Relaxed structures: P-3m1 MgO2H2(0001) on Fm-3m Mg2Sn(111)

7 cells of MgO2H2(0001) on 3 of Mg2Sn(111), with [1-540] along [1-21]; the film is strained by +0.0% and +0.0% in the plane and +0.3% along its normal. The learned potential PET-MAD placed the film on the substrate, for up to three pairs of terminations. DFT then relaxed up to 6 Å on each side of the interface, with the rest of the substrate held and the rest of the film rigid, and the same atoms of each slab alone.

The interface (56 H, 64 Mg, 56 O and 18 Sn atoms), relaxed in r2SCAN+rVV10:
194
Lattice="0 8.2516 0 -7.1461 -4.1258 0 0 0 53.76" pbc="T T F"
Mg -4.762 -0.001 6.713
Mg -7.144 4.125 6.713
Mg -2.38 4.125 6.713
Sn -2.382 1.374 7.363
Sn -4.764 5.499 7.363
Sn 0 5.499 7.363
Mg -7.143 -1.377 8.452
Mg -4.761 2.749 8.452
Mg -2.379 6.875 8.452
Mg -7.143 1.374 10.336
Mg -2.379 1.374 10.336
Mg -4.761 5.5 10.336
Sn -2.382 -1.375 11.342
Sn -4.764 2.75 11.342
Sn 0 2.751 11.342
Mg -4.764 0 12.314
Mg 0 0 12.314
Mg -2.382 4.126 12.314
Mg -2.382 -1.375 14.259
Mg -4.764 2.75 14.259
Mg 0 2.751 14.259
Sn -4.764 0 15.232
Sn 0 0 15.232
Sn -2.382 4.126 15.232
Mg -4.764 -2.751 16.204
Mg -2.382 1.375 16.204
Mg 0 5.501 16.204
Mg -4.764 0 18.149
Mg 0 0 18.149
Mg -2.382 4.126 18.149
Sn -4.764 -2.751 19.121
Sn -2.382 1.375 19.121
Sn 0 5.501 19.121
Mg -2.382 -1.375 20.094
Mg -4.764 2.75 20.094
Mg 0 2.751 20.094
Mg -4.764 -2.751 22.039
Mg -2.382 1.375 22.039
Mg 0 5.501 22.039
Sn -2.382 -1.375 23.011
Sn -4.764 2.75 23.011
Sn 0 2.75 23.011
Mg -4.774 -0.009 23.989
Mg -7.141 4.103 23.992
Mg -2.377 4.107 24.013
Mg -2.452 -1.407 25.906
Mg -0.02 2.621 25.91
Mg -4.715 2.709 25.915
Sn -4.767 -0.083 26.915
Sn -0.022 8.209 26.922
Sn -2.394 3.995 26.979
Mg -0.009 5.437 27.283
Mg -4.757 5.392 27.93
Mg -2.417 1.176 28.148
H -5.576 0.408 29.306
H -0.319 2.37 29.281
H -3.621 3.081 29.274
H -6.629 3.434 29.312
H -1.74 5.043 29.316
H -2.284 -0.756 29.364
H -4.518 -1.424 29.589
O -4.565 -2.325 29.971
O -2.483 -0.028 29.976
O -0.518 2.245 30.217
O -3.59 2.817 30.21
O -5.641 0.418 30.279
O -6.601 3.391 30.284
O -1.574 5.22 30.26
Mg -0.821 0.457 31.192
Mg -3.95 1.045 31.198
Mg -6.993 1.625 31.238
Mg -1.884 3.412 31.223
Mg -6.018 -1.3 31.309
Mg -4.958 3.927 31.295
Mg -2.9 6.313 31.311
O -2.229 1.601 32.212
O -6.275 -3.076 32.287
O -4.242 -0.738 32.259
O -5.28 2.188 32.337
O -0.216 3.992 32.341
O -3.289 4.571 32.295
O -1.221 6.958 32.288
H -6.284 -3.105 33.248
H -4.189 -0.679 33.218
H -2.237 1.57 33.172
H -1.172 6.979 33.248
H -5.239 2.115 33.294
H -0.283 4.008 33.299
H -3.346 4.575 33.255
H -4.634 -2.454 33.872
H -2.521 -0.165 33.871
H -5.692 0.39 33.872
H -0.528 2.206 33.869
H -3.575 2.785 33.87
H -6.594 3.337 33.872
H -1.59 5.181 33.871
O -4.613 -2.513 34.83
O -2.571 -0.156 34.83
O -5.634 0.434 34.83
O -0.529 2.202 34.83
O -3.592 2.791 34.83
O -6.654 3.381 34.83
O -1.55 5.149 34.83
Mg -5.974 -1.334 35.869
Mg -0.869 0.434 35.869
Mg -3.932 1.023 35.869
Mg -6.994 1.613 35.869
Mg -1.89 3.381 35.869
Mg -4.953 3.97 35.869
Mg -2.911 6.328 35.869
O -6.314 -3.103 36.907
O -4.272 -0.745 36.907
O -2.23 1.612 36.907
O -5.293 2.202 36.907
O -0.188 3.97 36.907
O -3.251 4.559 36.907
O -1.209 6.917 36.907
H -6.314 -3.103 37.872
H -4.272 -0.746 37.872
H -2.23 1.612 37.872
H -5.293 2.201 37.872
H -0.188 3.97 37.872
H -3.251 4.559 37.872
H -1.209 6.917 37.872
H -4.613 -2.514 38.451
H -2.571 -0.156 38.451
H -5.634 0.433 38.451
H -0.529 2.201 38.451
H -3.592 2.791 38.451
H -6.654 3.38 38.451
H -1.55 5.149 38.451
O -4.613 -2.513 39.416
O -2.571 -0.156 39.416
O -5.634 0.434 39.416
O -0.529 2.202 39.416
O -3.592 2.791 39.416
O -6.654 3.381 39.416
O -1.55 5.149 39.416
Mg -5.974 -1.334 40.454
Mg -0.869 0.434 40.454
Mg -3.932 1.023 40.454
Mg -6.994 1.613 40.454
Mg -1.89 3.381 40.454
Mg -4.953 3.97 40.454
Mg -2.911 6.328 40.454
O -6.314 -3.103 41.492
O -4.272 -0.745 41.492
O -2.23 1.612 41.492
O -5.293 2.202 41.492
O -0.188 3.97 41.492
O -3.251 4.559 41.492
O -1.209 6.917 41.492
H -6.314 -3.103 42.457
H -4.272 -0.746 42.457
H -2.23 1.612 42.457
H -5.293 2.201 42.457
H -0.188 3.97 42.457
H -3.251 4.559 42.457
H -1.209 6.917 42.457
H -4.62 -2.515 43.086
H -2.578 -0.158 43.086
H -5.64 0.432 43.086
H -0.536 2.2 43.086
H -3.599 2.789 43.086
H -6.661 3.379 43.086
H -1.557 5.147 43.086
O -4.613 -2.517 44.044
O -2.571 -0.16 44.044
O -5.633 0.43 44.044
O -0.529 2.198 44.044
O -3.592 2.787 44.044
O -6.654 3.377 44.044
O -1.55 5.145 44.044
Mg -5.975 -1.337 45.089
Mg -0.871 0.431 45.089
Mg -3.933 1.02 45.089
Mg -6.996 1.61 45.089
Mg -1.891 3.378 45.089
Mg -4.954 3.967 45.089
Mg -2.912 6.325 45.089
O -6.315 -3.107 46.112
O -4.273 -0.749 46.112
O -2.231 1.609 46.112
O -5.294 2.198 46.112
O -0.19 3.966 46.112
O -3.252 4.556 46.112
O -1.21 6.913 46.112
H -6.309 -3.108 47.067
H -4.268 -0.75 47.067
H -2.226 1.607 47.067
H -5.289 2.197 47.067
H -0.184 3.965 47.067
H -3.247 4.554 47.067
H -1.205 6.912 47.067

The strained slab of P-3m1 MgO2H2(0001) alone (56 H, 28 Mg and 56 O atoms), relaxed in r2SCAN+rVV10:
140
Lattice="0 8.2516 0 -7.1461 -4.1258 0 0 0 32" pbc="T T F"
H -4.613 -2.568 7.092
H -2.573 -0.21 7.092
H -5.634 0.381 7.092
H -0.529 2.151 7.092
H -3.592 2.736 7.092
H -6.655 3.328 7.092
H -1.552 5.096 7.092
O -4.615 -2.564 8.048
O -2.574 -0.207 8.048
O -5.636 0.383 8.048
O -0.532 2.151 8.047
O -3.594 2.74 8.048
O -6.657 3.33 8.047
O -1.553 5.098 8.048
Mg -5.976 -1.385 9.079
Mg -0.872 0.383 9.079
Mg -3.935 0.972 9.08
Mg -6.997 1.562 9.079
Mg -1.893 3.33 9.079
Mg -4.956 3.919 9.079
Mg -2.914 6.277 9.08
O -6.317 -3.154 10.121
O -4.275 -0.796 10.122
O -2.233 1.561 10.121
O -5.296 2.151 10.121
O -0.191 3.919 10.121
O -3.254 4.508 10.122
O -1.212 6.866 10.121
H -6.318 -3.154 11.082
H -4.276 -0.799 11.083
H -2.23 1.559 11.082
H -5.296 2.151 11.082
H -0.191 3.921 11.082
H -3.254 4.506 11.082
H -1.211 6.866 11.082
H -4.615 -2.568 11.707
H -2.575 -0.209 11.707
H -5.635 0.381 11.707
H -0.531 2.152 11.707
H -3.593 2.736 11.707
H -6.657 3.329 11.707
H -1.553 5.097 11.707
O -4.615 -2.567 12.668
O -2.573 -0.209 12.668
O -5.636 0.38 12.668
O -0.532 2.149 12.668
O -3.594 2.738 12.668
O -6.657 3.327 12.668
O -1.552 5.096 12.668
Mg -5.976 -1.388 13.706
Mg -0.872 0.38 13.706
Mg -3.934 0.97 13.706
Mg -6.997 1.559 13.706
Mg -1.892 3.327 13.706
Mg -4.955 3.917 13.706
Mg -2.913 6.274 13.706
O -6.316 -3.156 14.744
O -4.274 -0.799 14.744
O -2.232 1.559 14.744
O -5.295 2.148 14.744
O -0.191 3.917 14.744
O -3.253 4.506 14.744
O -1.212 6.864 14.744
H -6.316 -3.156 15.709
H -4.274 -0.799 15.709
H -2.232 1.559 15.709
H -5.295 2.148 15.709
H -0.191 3.916 15.709
H -3.253 4.506 15.709
H -1.212 6.863 15.709
H -4.615 -2.567 16.288
H -2.573 -0.209 16.288
H -5.636 0.38 16.288
H -0.532 2.148 16.288
H -3.594 2.738 16.288
H -6.657 3.327 16.288
H -1.553 5.095 16.288
O -4.615 -2.567 17.253
O -2.573 -0.209 17.253
O -5.636 0.38 17.253
O -0.532 2.149 17.253
O -3.594 2.738 17.253
O -6.657 3.327 17.253
O -1.552 5.096 17.253
Mg -5.976 -1.388 18.291
Mg -0.872 0.38 18.291
Mg -3.934 0.97 18.291
Mg -6.997 1.559 18.291
Mg -1.892 3.327 18.291
Mg -4.955 3.917 18.291
Mg -2.913 6.274 18.291
O -6.316 -3.156 19.329
O -4.274 -0.799 19.329
O -2.232 1.559 19.329
O -5.295 2.148 19.329
O -0.191 3.917 19.329
O -3.253 4.506 19.329
O -1.212 6.864 19.329
H -6.316 -3.156 20.294
H -4.274 -0.799 20.294
H -2.232 1.559 20.294
H -5.295 2.148 20.294
H -0.191 3.916 20.294
H -3.253 4.506 20.294
H -1.212 6.863 20.294
H -4.622 -2.569 20.923
H -2.58 -0.211 20.923
H -5.643 0.378 20.923
H -0.538 2.147 20.923
H -3.601 2.736 20.923
H -6.664 3.325 20.923
H -1.559 5.093 20.923
O -4.615 -2.571 21.882
O -2.573 -0.213 21.882
O -5.636 0.376 21.882
O -0.531 2.145 21.882
O -3.594 2.734 21.882
O -6.657 3.323 21.882
O -1.552 5.092 21.882
Mg -5.977 -1.391 22.927
Mg -0.873 0.377 22.927
Mg -3.935 0.967 22.927
Mg -6.998 1.556 22.927
Mg -1.894 3.325 22.927
Mg -4.956 3.914 22.927
Mg -2.915 6.271 22.927
O -6.317 -3.16 23.949
O -4.276 -0.802 23.949
O -2.234 1.555 23.949
O -5.296 2.145 23.949
O -0.192 3.913 23.949
O -3.255 4.502 23.949
O -1.213 6.86 23.949
H -6.312 -3.161 24.904
H -4.27 -0.803 24.904
H -2.228 1.554 24.904
H -5.291 2.144 24.904
H -0.187 3.912 24.904
H -3.249 4.501 24.904
H -1.207 6.859 24.904
